Relaxed surfaces of WMo2 (Fmmm)

Miller indices refer to the conventional cell with roughly a = 3.2 Å, b = 4.5 Å, c = 13.4 Å. A slab's termination, or an adsorbate's site, needn't be the most stable one. Unless it was free, the lattice is the bulk crystal's, which may come from another functional.

A (001) slab (4 Mo and 2 W atoms), relaxed in RPBE:
6
Lattice="2.7574 0 0 -0.9208 2.5992 0 0 0 25.9931" pbc="T T F"
Mo 0 0 7.459
W 0.918 1.3 9.609
Mo 0 0 11.872
Mo 0.918 1.3 14.121
W 0 0 16.384
Mo 0.918 1.3 18.534

A (001) slab with C added as an adsorbate (1 C, 24 Mo and 12 W atoms), relaxed in RPBE with the first 18 atoms held:
37
Lattice="3.6733 5.1983 0 -6.4356 2.5992 0 0 0 25.9931" pbc="T T F"
Mo 0 0 6.209
Mo -3.678 2.599 6.209
Mo -0.921 2.599 6.209
Mo 1.837 2.599 6.209
Mo -1.842 5.198 6.209
Mo 0.916 5.198 6.209
W -1.839 1.3 8.359
W 0.918 1.3 8.359
W -2.76 3.899 8.359
W -0.002 3.899 8.359
W 2.755 3.899 8.359
W -0.923 6.498 8.359
Mo 0 0 10.622
Mo -3.678 2.599 10.622
Mo -0.921 2.599 10.622
Mo 1.837 2.599 10.622
Mo -1.842 5.198 10.622
Mo 0.916 5.198 10.622
Mo -1.838 1.299 12.877
Mo 0.917 1.301 12.877
Mo -2.755 3.903 12.867
Mo 0.008 3.89 12.863
Mo 2.744 3.908 12.863
Mo -0.928 6.494 12.867
W -1.842 5.198 15.045
W -3.678 2.599 15.109
W -4.596 5.197 15.145
W 0.913 5.199 15.145
W -0.009 0.006 15.159
W -0.911 2.593 15.159
Mo -2.735 3.934 17.294
Mo 0.019 3.871 17.293
Mo 2.734 3.926 17.293
Mo -0.948 6.463 17.294
Mo -1.871 1.34 17.385
Mo -5.485 3.858 17.385
C -3.678 2.599 18.427

A (001) slab with O added as an adsorbate (24 Mo, 1 O and 12 W atoms), relaxed in RPBE with the first 18 atoms held:
37
Lattice="3.6733 5.1983 0 -6.4356 2.5992 0 0 0 25.9931" pbc="T T F"
Mo 0 0 6.209
Mo -3.678 2.599 6.209
Mo -0.921 2.599 6.209
Mo 1.837 2.599 6.209
Mo -1.842 5.198 6.209
Mo 0.916 5.198 6.209
W -1.839 1.3 8.359
W 0.918 1.3 8.359
W -2.76 3.899 8.359
W -0.002 3.899 8.359
W 2.755 3.899 8.359
W -0.923 6.498 8.359
Mo 0 0 10.622
Mo -3.678 2.599 10.622
Mo -0.921 2.599 10.622
Mo 1.837 2.599 10.622
Mo -1.842 5.198 10.622
Mo 0.916 5.198 10.622
Mo -1.836 1.299 12.875
Mo 0.92 1.307 12.868
Mo -2.75 3.894 12.865
Mo -0.011 3.905 12.865
Mo -3.682 6.492 12.869
Mo -0.928 6.502 12.872
W -3.677 2.605 15.132
W -0.909 2.592 15.144
W -4.59 5.19 15.099
W -1.845 5.196 15.141
W 0.928 5.187 15.134
W -2.76 7.792 15.148
Mo -1.868 1.328 17.329
Mo -2.794 3.912 17.287
Mo 0.026 3.873 17.27
Mo -0.807 6.433 17.287
Mo -5.492 3.886 17.362
Mo 2.751 3.892 17.354
O -0.491 0.335 18.521

A (001) slab with O added as an adsorbate (24 Mo, 1 O and 12 W atoms), relaxed in RPBE with the first 18 atoms held:
37
Lattice="3.6733 5.1983 0 -6.4356 2.5992 0 0 0 25.9931" pbc="T T F"
Mo 0 0 6.209
Mo -3.678 2.599 6.209
Mo -0.921 2.599 6.209
Mo 1.837 2.599 6.209
Mo -1.842 5.198 6.209
Mo 0.916 5.198 6.209
W -1.839 1.3 8.359
W 0.918 1.3 8.359
W -2.76 3.899 8.359
W -0.002 3.899 8.359
W 2.755 3.899 8.359
W -0.923 6.498 8.359
Mo 0 0 10.622
Mo -3.678 2.599 10.622
Mo -0.921 2.599 10.622
Mo 1.837 2.599 10.622
Mo -1.842 5.198 10.622
Mo 0.916 5.198 10.622
Mo -1.839 1.3 12.876
Mo 0.92 1.305 12.869
Mo -2.748 3.89 12.864
Mo -0.014 3.908 12.864
Mo -3.683 6.493 12.869
Mo -0.923 6.498 12.876
W 0 0 15.133
W 1.837 2.599 15.074
W -3.681 2.602 15.152
W -0.915 2.594 15.152
W -1.847 5.204 15.152
W 0.919 5.195 15.152
Mo -1.895 1.321 17.331
Mo 0.937 1.326 17.344
Mo -2.792 3.923 17.284
Mo 0.03 3.874 17.284
Mo 2.736 3.872 17.344
Mo -0.867 6.477 17.331
O 0 0 18.529
